Relaxed structures from a DFT study of F at the Σ5 (310)[001] symmetric tilt grain boundary in fcc Rh

They can include metastable forms and reference structures, such as a clean host or a free molecule. Learned potentials proposed many of the starting structures, and made any amorphous part.

A slab (FRh152), relaxed in r2SCAN with the first 24 atoms held:
153
Lattice="7.6012 6.0093 0 -7.6012 6.0093 0 0 0 35.29" pbc="T T F"
Rh -1.902 2.07 15.888
Rh 1.899 2.069 15.888
Rh -1.902 8.079 15.888
Rh 1.899 8.079 15.888
Rh -3.802 3.863 16.633
Rh -0.002 3.863 16.633
Rh 3.799 3.863 16.633
Rh -0.002 9.872 16.633
Rh -5.702 5.768 17.058
Rh -1.902 5.768 17.058
Rh 1.899 5.768 17.058
Rh 5.699 5.768 17.058
Rh -1.902 2.848 18.229
Rh 1.899 2.848 18.229
Rh -1.902 8.857 18.229
Rh 1.899 8.857 18.229
Rh -0.002 0.94 18.611
Rh -3.802 6.949 18.611
Rh -0.002 6.949 18.611
Rh 3.799 6.949 18.611
Rh -5.702 5.164 19.42
Rh -1.902 5.164 19.42
Rh 1.899 5.164 19.42
Rh 5.699 5.164 19.42
F 1.871 2.887 4.573
Rh 1.895 3.279 6.424
Rh -1.909 3.278 6.496
Rh -1.903 9.288 6.496
Rh 1.894 9.296 6.491
Rh -3.8 5.049 7.043
Rh 0.002 5.056 7.04
Rh 3.789 5.057 7.04
Rh -0.011 11.058 7.042
Rh -5.705 6.844 7.583
Rh -1.903 6.863 7.571
Rh 1.896 6.873 7.577
Rh 5.694 6.863 7.572
Rh 0.016 2.656 8.111
Rh -3.829 8.665 8.11
Rh -0.005 8.655 8.121
Rh 3.795 8.655 8.12
Rh 1.895 4.489 8.742
Rh -1.902 4.487 8.758
Rh -1.91 10.496 8.758
Rh 1.895 10.499 8.759
Rh -0.006 0.296 9.364
Rh -3.803 6.306 9.364
Rh 0.005 6.301 9.364
Rh 3.787 6.301 9.365
Rh -1.897 2.072 9.938
Rh 1.896 2.073 9.944
Rh -1.911 8.082 9.938
Rh 1.896 8.084 9.949
Rh -3.802 3.878 10.554
Rh 0.002 3.881 10.554
Rh 3.79 3.881 10.554
Rh -0.007 9.888 10.554
Rh -5.704 5.672 11.141
Rh -1.901 5.673 11.139
Rh 5.695 5.673 11.138
Rh 1.897 5.685 11.171
Rh -0.003 1.47 11.76
Rh -3.805 7.479 11.76
Rh -0.008 7.483 11.761
Rh 3.802 7.483 11.762
Rh -1.9 3.264 12.357
Rh 1.898 3.265 12.361
Rh -1.906 9.273 12.357
Rh 1.898 9.272 12.359
Rh -3.802 5.068 12.949
Rh -0.004 11.077 12.949
Rh -0.005 5.068 12.952
Rh 3.8 5.067 12.952
Rh -5.705 6.868 13.542
Rh -1.904 6.869 13.543
Rh 1.897 6.868 13.544
Rh 5.698 6.869 13.543
Rh -0.003 2.662 14.161
Rh -3.803 8.671 14.161
Rh -0.003 8.674 14.163
Rh 3.798 8.674 14.163
Rh -1.902 4.473 14.779
Rh 1.899 4.473 14.781
Rh -1.902 10.483 14.779
Rh 1.898 10.484 14.778
Rh -0.001 0.262 15.371
Rh -3.802 6.271 15.371
Rh -0.002 6.271 15.373
Rh 3.8 6.272 15.372
Rh -3.802 3.355 19.918
Rh -0.001 3.355 19.916
Rh 3.8 3.355 19.917
Rh -0.001 9.364 19.917
Rh -1.902 1.559 20.497
Rh 1.899 1.559 20.497
Rh -1.902 7.568 20.498
Rh 1.899 7.568 20.498
Rh -3.803 5.757 21.128
Rh -0.003 5.758 21.127
Rh 3.798 5.758 21.127
Rh -0.003 11.767 21.127
Rh -1.903 3.952 21.748
Rh 1.897 3.952 21.748
Rh -1.904 9.961 21.748
Rh 1.897 9.961 21.748
Rh -0.003 2.15 22.333
Rh -3.804 8.16 22.334
Rh -0.003 8.16 22.334
Rh 3.798 8.16 22.334
Rh -5.703 6.359 22.926
Rh -1.903 6.359 22.926
Rh 1.898 6.359 22.926
Rh 5.699 6.359 22.926
Rh -3.804 4.565 23.527
Rh -0.003 4.565 23.527
Rh 3.797 4.565 23.527
Rh -0.003 10.574 23.527
Rh -1.903 2.757 24.147
Rh 1.897 2.757 24.146
Rh -1.903 8.767 24.147
Rh 1.897 8.767 24.147
Rh -0.004 0.966 24.732
Rh -3.805 6.975 24.732
Rh -0.004 6.975 24.732
Rh 3.797 6.975 24.732
Rh -5.705 5.17 25.341
Rh -1.904 5.17 25.341
Rh 1.897 5.17 25.341
Rh 5.697 5.17 25.341
Rh -3.805 3.395 25.922
Rh -0.004 3.395 25.922
Rh 3.797 3.395 25.922
Rh -0.004 9.405 25.922
Rh -1.905 1.577 26.529
Rh 1.895 1.577 26.529
Rh -1.905 7.587 26.529
Rh 1.895 7.587 26.529
Rh -3.806 5.745 27.169
Rh -0.005 5.745 27.169
Rh 3.795 5.745 27.169
Rh -0.005 11.755 27.169
Rh -1.905 3.954 27.714
Rh 1.896 3.954 27.714
Rh -1.905 9.963 27.714
Rh 1.896 9.963 27.714
Rh -0.005 2.141 28.245
Rh -3.805 8.151 28.245
Rh -0.005 8.151 28.245
Rh 3.796 8.151 28.245
Rh -5.706 6.385 28.794
Rh -1.905 6.385 28.794
Rh 1.895 6.385 28.794
Rh 5.696 6.385 28.794
